Relaxed surfaces of Zr3Cu2O (P4132)

Miller indices refer to the conventional cell with roughly a = 7.2 Å. A slab's termination, or an adsorbate's site, needn't be the most stable one. Unless it was free, the lattice is the bulk crystal's, which may come from another functional.

A (111) slab (24 Cu, 12 O and 36 Zr atoms, net moment 3.4 μB), relaxed in r2SCAN+rVV10 with the first 24 atoms held:
72
Lattice="10.1297 0 0 5.0649 8.7726 0 0 0 26.7421" pbc="T T F"
Zr 1.719 0 11.635
O 7.597 0 11.635
Zr 9.27 1.489 11.635
O 1.266 2.193 11.635
O 6.331 6.579 11.635
Zr 4.205 7.284 11.635
Zr 6.331 1.723 12.3
Zr 3.392 2.428 12.3
Zr 5.472 4.621 12.3
Cu 8.315 3.972 12.893
Cu 12.662 5.215 12.893
Cu 9.412 8.358 12.893
Cu 10.13 5.848 13.341
O 5.065 2.924 13.703
Zr 10.943 2.924 13.703
Zr 7.191 6.606 13.703
Zr 12.255 8.015 13.703
Cu 0 0 14.065
Cu 2.532 0.633 14.513
Cu 8.315 1.876 14.513
Cu 4.347 6.263 14.513
Zr 5.472 1.227 15.107
Zr 3.392 3.42 15.107
Zr 6.331 4.125 15.107
O 6.246 0.804 7.624
O 2.638 2.961 7.624
O 6.311 5.007 7.624
Zr 4.239 1.452 7.852
Zr 6.752 2.945 7.852
Zr 4.203 4.375 7.852
Zr 11.329 4.593 8.134
Zr 8.443 5.438 8.134
Zr 10.618 7.515 8.134
Cu 9.281 2.654 8.949
Cu 13.321 6.71 8.949
Cu 7.788 8.181 8.949
Cu 0 0 9.337
Zr 7.46 0.491 9.406
Zr 1.76 2.067 9.406
Zr 5.975 6.215 9.406
O 10.13 5.848 9.554
Cu 5.065 2.924 10.04
Cu 4.381 0.461 10.458
Cu 7.54 3.563 10.458
Cu 3.274 4.748 10.458
Zr 10.671 4.188 11.004
Zr 8.421 6.21 11.004
Zr 11.297 7.148 11.004
Zr 9.248 4.391 15.716
Zr 11.833 5.814 15.716
Zr 9.308 7.341 15.716
O 11.41 3.643 15.829
O 7.58 5.842 15.829
O 11.399 8.06 15.829
Zr 10.569 1.726 16.405
Zr 6.34 7.529 16.405
Zr 13.48 8.29 16.405
Cu 3.278 1.067 16.974
Cu 7.566 2.305 16.974
Cu 4.35 5.4 16.974
Cu 5.065 2.924 17.308
O 0 0 17.754
Zr 12.222 3.893 17.971
Zr 7.39 5.014 17.971
Zr 10.777 8.638 17.971
Cu 10.13 5.848 18.068
Cu 9.581 3.338 18.392
Cu 12.578 6.628 18.392
Cu 8.231 7.579 18.392
Zr 1.583 0.894 18.993
Zr 8.564 0.924 18.993
Zr 5.047 6.955 18.993

A (111) slab (24 Cu, 12 O and 36 Zr atoms, net moment 3.4 μB), relaxed in r2SCAN+rVV10 with the first 24 atoms held:
72
Lattice="10.1297 0 0 5.0649 8.7726 0 0 0 26.8129" pbc="T T F"
Cu 8.315 3.972 11.635
Cu 12.662 5.215 11.635
Cu 9.412 8.358 11.635
Cu 10.13 5.848 12.083
O 5.065 2.924 12.445
Zr 10.943 2.924 12.445
Zr 7.191 6.606 12.445
Zr 12.255 8.015 12.445
Cu 0 0 12.808
Cu 2.532 0.633 13.255
Cu 8.315 1.876 13.255
Cu 4.347 6.263 13.255
Zr 5.472 1.227 13.849
Zr 3.392 3.42 13.849
Zr 6.331 4.125 13.849
O 11.396 3.655 14.513
Zr 9.27 4.36 14.513
O 7.597 5.848 14.513
Zr 11.849 5.848 14.513
Zr 9.27 7.337 14.513
O 11.396 8.042 14.513
Zr 10.537 1.697 15.177
Zr 6.331 7.572 15.177
Zr 13.522 8.276 15.177
Cu 9.505 2.527 7.945
Cu 13.319 6.968 7.945
Cu 7.565 8.05 7.945
Cu 0 0 8.107
Zr 7.389 0.824 8.224
Zr 2.084 1.962 8.224
Zr 5.722 5.987 8.224
O 10.13 5.848 8.747
Cu 5.065 2.924 8.834
Cu 4.31 0.589 9.201
Cu 7.465 3.437 9.201
Cu 3.421 4.746 9.201
Zr 10.984 4.236 9.68
Zr 8.306 5.915 9.68
Zr 11.099 7.395 9.68
O 7.606 0.018 10.335
O 1.277 2.177 10.335
O 6.311 6.578 10.335
Zr 9.252 1.527 10.425
Zr 14.311 7.25 10.425
Zr 6.826 8.769 10.425
Zr 6.334 1.712 11.035
Zr 3.381 2.431 11.035
Zr 5.48 4.629 11.035
Cu 3.259 1.074 15.734
Cu 7.57 2.285 15.734
Cu 4.366 5.413 15.734
Cu 5.065 2.924 16.234
O 0 0 16.549
Zr 5.925 0.034 16.587
Zr 2.132 3.625 16.587
Zr 7.138 5.114 16.587
Cu 10.13 5.848 16.933
Cu 9.301 3.335 17.299
Cu 12.721 6.387 17.299
Cu 8.367 7.823 17.299
Zr 8.508 0.562 17.999
Zr 1.297 1.124 17.999
Zr 5.39 7.087 17.999
Zr 4.137 1.485 18.485
Zr 6.775 2.841 18.485
Zr 4.282 4.447 18.485
O 6.35 0.728 18.816
O 2.52 2.909 18.816
O 6.324 5.136 18.816
Zr 10.919 4.194 19.104
Zr 8.302 5.992 19.104
Zr 11.168 7.359 19.104

A (110) slab (24 Cu, 12 O and 36 Zr atoms, net moment 1 μB), relaxed in r2SCAN+rVV10 with the first 32 atoms held:
72
Lattice="7.1628 0 0 0 10.1297 0 0 0 30.1946" pbc="T T F"
Zr 4.477 3.799 11.751
Zr 5.052 0.859 12.158
Zr 3.901 6.738 12.158
Cu 2.298 1.815 12.565
Cu 6.655 5.783 12.565
O 4.477 8.864 12.565
Cu 0.508 0 13.283
Cu 1.283 7.597 13.283
Zr 6.843 2.939 13.424
Zr 2.111 4.658 13.424
Zr 5.692 8.004 14.238
Zr 3.261 9.723 14.238
Cu 4.089 2.532 14.38
Cu 4.865 5.065 14.38
Cu 5.88 0.718 15.097
O 0.895 3.799 15.097
Cu 3.074 6.88 15.097
Zr 1.471 1.673 15.504
Zr 0.32 5.924 15.504
Zr 0.895 8.864 15.911
O 2.686 0 16.364
Zr 6.267 3.346 16.364
Zr 2.686 4.251 16.364
O 6.267 7.597 16.364
Zr 4.477 8.864 16.816
Zr 3.901 1.673 17.223
Zr 5.052 5.924 17.223
Cu 6.655 0.718 17.63
O 4.477 3.799 17.63
Cu 2.298 6.88 17.63
Cu 1.283 2.532 18.347
Cu 0.508 5.065 18.347
Cu 6.936 0.632 7.897
Cu 2.018 6.965 7.897
Cu 1.317 2.567 8.504
Cu 0.474 5.03 8.504
Zr 6.589 8.137 8.468
Zr 2.364 9.59 8.468
Zr 5.489 2.672 9.145
Zr 3.465 4.925 9.145
Cu 4.063 7.634 9.438
Cu 4.89 10.093 9.438
O 0.895 8.864 9.984
Cu 3.082 1.763 10.098
Cu 5.871 5.835 10.098
Zr 0.341 0.886 10.48
Zr 1.45 6.711 10.48
Zr 0.895 3.799 10.813
O 6.244 2.568 11.26
O 2.709 5.029 11.26
Zr 6.338 8.415 11.354
Zr 2.616 9.312 11.354
Zr 6.813 8.02 18.508
Zr 2.141 9.707 18.508
Zr 5.702 2.947 19.301
Zr 3.252 4.651 19.301
Cu 4.112 7.601 19.421
Cu 4.841 10.126 19.421
Cu 3.035 1.797 20.213
Cu 5.918 5.8 20.213
O 0.895 8.864 20.168
Zr 0.298 0.836 20.458
Zr 1.493 6.761 20.458
Zr 0.895 3.799 21.018
O 6.366 2.546 21.488
O 2.588 5.051 21.488
Zr 6.364 8.475 21.588
Zr 2.589 9.252 21.588
Zr 4.477 3.799 21.801
Zr 5.06 0.904 21.976
Zr 3.894 6.694 21.976
O 4.477 8.864 22.503

A (211) slab (32 Cu, 16 O and 48 Zr atoms, net moment 2.8 μB), relaxed in r2SCAN+rVV10 with the first 38 atoms held:
96
Lattice="10.1297 0 0 0 12.4063 0 0 0 26.4066" pbc="T T F"
Zr 1.266 3.249 11.1
Zr 7.191 7.384 11.073
Cu 9.412 5.462 11.253
Zr 5.472 0.517 11.543
O 6.331 2.585 11.57
Cu 0 7.978 11.667
Zr 4.205 3.249 11.805
Cu 8.315 12.113 11.886
Cu 2.532 0.879 12.301
O 2.532 4.652 12.301
Zr 6.784 4.652 12.301
Cu 2.532 8.426 12.301
Zr 0.814 10.856 12.301
O 5.065 10.856 12.301
Cu 8.315 9.598 12.715
Zr 4.205 6.056 12.797
Cu 0 1.327 12.934
O 6.331 6.72 13.032
Zr 5.472 8.788 13.058
Cu 9.412 3.842 13.348
Zr 7.191 1.92 13.528
Zr 1.266 6.056 13.501
Zr 8.457 6.72 13.736
Zr 3.392 10.856 13.789
Zr 2.126 3.249 13.998
Zr 6.331 11.52 14.024
Cu 4.347 1.327 14.177
Zr 0.407 8.788 14.467
O 1.266 10.856 14.494
Cu 5.065 3.842 14.592
Zr 9.27 11.52 14.729
Cu 3.25 7.978 14.811
Zr 1.719 0.517 15.225
O 7.597 0.517 15.225
Cu 7.597 4.29 15.225
O 0 6.72 15.225
Zr 5.878 6.72 15.225
Cu 7.597 9.15 15.225
Zr 6.981 10.568 7.805
Cu 9.469 11.982 7.778
Zr 1.579 2.058 7.918
Zr 8.523 2.075 7.955
Zr 3.23 6.046 7.971
Zr 2.061 11.428 8.069
Zr 5.941 7.564 8.428
O 1.262 6.718 8.452
Cu 4.344 9.766 8.542
Zr 0.28 4.594 8.597
Cu 5.011 12.218 8.935
Zr 9.391 7.291 9.024
O 7.626 8.783 9.099
Cu 3.177 3.798 9.192
Zr 5.755 2.893 9.31
O 10.111 2.524 9.411
Cu 7.576 5.072 9.415
Zr 1.815 8.772 9.37
Cu 7.541 0.156 9.476
Zr 9.252 10.095 9.83
Cu 3.233 1.302 9.881
Cu 5.03 5.478 10.042
O 1.247 10.841 10.071
Zr 0.382 0.476 10.161
Cu 4.289 7.959 10.475
Zr 2.049 6.094 10.598
Zr 6.35 10.123 10.579
Zr 3.366 10.895 10.813
Zr 8.418 2.625 10.86
Zr 9.285 1.98 15.609
Cu 3.319 5.512 15.621
Cu 5.055 9.582 15.765
O 1.298 2.597 15.971
Zr 0.413 4.653 15.973
Zr 6.101 1.767 16.198
Cu 4.326 12.046 16.157
Zr 1.737 10.263 16.626
Zr 3.345 2.889 16.837
Zr 8.41 6.739 16.823
Zr 1.318 7.393 16.924
Cu 9.28 9.594 16.956
Zr 7.379 11.69 17.154
Zr 5.883 4.61 17.423
Cu 10.101 12.195 17.388
Cu 8.488 3.836 17.535
O 6.306 6.743 17.556
Zr 4.148 7.329 17.719
Cu 2.66 0.251 17.906
Zr 6.608 8.885 17.881
O 5.148 2.698 18.009
Cu 2.481 5.083 17.983
O 2.665 8.809 17.955
Zr 0.781 2.275 18.119
Cu 8.274 1.519 18.207
Zr 4.212 10.304 18.296
Cu 0.096 5.303 18.447
O 6.114 11.116 18.743
Zr 5.34 0.772 18.791

A (210) slab (32 Cu, 16 O and 48 Zr atoms, net moment 5.6 μB), relaxed in r2SCAN+rVV10:
96
Lattice="7.1628 0 0 0 16.0165 0 0 0 27.527" pbc="T T F"
Zr 6.529 12.354 7.775
Zr 2.323 2.969 7.886
Zr 2.214 13.362 7.879
Cu 6.802 15.063 7.931
Zr 3.808 0.083 8.013
O 4.364 2.184 8.298
O 6.109 6.021 8.571
Zr 0.801 7.012 8.55
Cu 4.117 11.442 8.585
Cu 5.978 9.656 8.672
Zr 5.314 4.034 8.875
Zr 1.533 10.192 8.942
Cu 1.361 0.602 8.992
Zr 4.348 7.044 9.219
O 2.558 8.335 9.225
Cu 4.819 13.849 9.155
O 0.919 12.383 9.342
Cu 2.41 4.974 9.567
Zr 5.865 0.935 9.729
Cu 0.54 3.093 9.801
Zr 3.332 2.31 10.416
Zr 0.371 14.339 10.381
Cu 3.07 15.287 10.411
Zr 6.413 11.562 10.56
Zr 3.873 9.68 10.733
Zr 2.643 12.404 10.727
Zr 6.731 5.873 10.833
Cu 6.679 8.673 10.822
Zr 2.108 7.334 11.212
Cu 4.119 5.054 11.438
Cu 5.881 3.126 11.602
Zr 0.895 0.971 11.74
O 6.246 15.646 11.652
O 4.484 11.586 11.774
Zr 5.071 13.735 12.018
Cu 1.317 10.159 12.054
Zr 1.488 3.862 12.295
Cu 4.843 7.449 12.262
Zr 4.477 0.626 12.526
O 2.702 2.017 12.563
O 0.928 6.014 12.581
Cu 2.296 14.531 12.75
Cu 0.53 12.592 12.888
Zr 5.694 10.235 13.099
Cu 3.075 8.915 13.554
Zr 3.268 11.897 13.646
Zr 6.314 5.185 13.669
Zr 0.38 7.899 13.654
Zr 3.962 3.313 13.873
Zr 2.733 6.026 13.858
Zr 6.849 15.331 13.881
Cu 6.656 2.297 13.973
Zr 2.113 0.977 14.428
Cu 4.112 14.636 14.639
Cu 5.877 12.697 14.777
O 4.51 5.198 14.946
O 6.283 9.195 14.964
Zr 0.895 10.585 15.001
Zr 5.07 7.349 15.232
Cu 1.262 3.763 15.265
Cu 4.898 1.052 15.473
Zr 1.49 13.493 15.508
Zr 4.477 10.24 15.786
O 0.903 15.642 15.753
Cu 2.299 8.086 15.925
O 2.664 11.582 15.875
Cu 0.538 6.158 16.089
Zr 5.689 3.877 16.315
Cu 3.097 2.538 16.705
Zr 3.149 5.338 16.694
Zr 0.292 1.532 16.794
Zr 6.224 14.825 16.8
Zr 2.831 15.667 16.967
Zr 6.913 8.902 17.111
Cu 6.652 11.941 17.116
Zr 3.952 12.889 17.146
Cu 4.122 8.119 17.726
Zr 2.283 10.277 17.798
Cu 5.992 6.237 17.96
O 4.5 14.845 18.185
O 6.139 2.877 18.302
Zr 0.767 4.168 18.308
Cu 1.237 13.38 18.372
Cu 4.943 10.61 18.535
Zr 5.114 1.02 18.585
Zr 1.733 7.177 18.652
Cu 2.396 1.556 18.855
Cu 0.536 15.786 18.942
Zr 4.383 4.199 18.977
O 2.528 5.191 18.956
O 0.782 9.028 19.228
Zr 0.227 11.129 19.514
Zr 5.905 8.242 19.641
Cu 3.221 12.165 19.596
Zr 5.795 13.866 19.648
Zr 2.948 14.874 19.752

A (100) slab (16 Cu, 8 O and 24 Zr atoms, net moment 1.8 μB), relaxed in r2SCAN+rVV10 with the first 20 atoms held:
48
Lattice="7.1628 0 0 0 7.1628 0 0 0 29.1381" pbc="T T F"
Cu 6.655 4.089 11.857
Zr 0.895 1.471 12.045
Zr 4.477 2.111 12.685
Cu 3.074 6.655 12.872
O 6.267 0.895 13.26
Zr 2.111 3.901 13.26
Cu 4.865 4.865 13.648
Zr 0.32 6.267 13.835
Zr 6.843 2.686 14.475
Cu 2.298 1.283 14.663
Zr 5.052 0.32 15.051
O 0.895 4.477 15.051
Cu 4.089 3.074 15.438
Zr 2.686 5.692 15.626
Zr 6.267 5.052 16.266
Cu 0.508 0.508 16.454
Zr 1.471 3.261 16.841
O 4.477 6.267 16.841
Cu 5.88 2.298 17.229
Zr 3.261 0.895 17.417
Cu 2.479 1.252 7.929
O 0.917 4.562 8.075
Zr 5.292 0.697 8.245
Zr 2.672 5.64 8.281
Cu 4.016 3.105 8.565
Zr 6.18 5.056 8.684
Cu 0.548 0.466 9.425
O 4.493 6.268 9.565
Zr 1.289 3.318 9.744
Cu 5.86 2.353 10.2
Zr 3.212 0.788 10.329
Zr 3.886 4.526 10.83
Cu 1.3 5.848 11.114
O 2.676 2.7 11.44
Zr 5.766 6.792 11.403
Zr 3.957 4.384 18.046
Cu 1.255 5.881 18.186
Zr 5.758 6.95 18.545
O 2.686 2.67 18.677
Cu 6.695 4.13 18.913
Zr 0.972 1.429 19.334
Cu 2.976 6.586 19.847
Zr 4.242 1.809 20.061
Zr 2.079 4.064 20.372
O 6.306 1.059 20.486
Cu 4.802 4.946 20.484
Zr 0.073 6.231 20.981
Zr 6.582 3.159 21.32
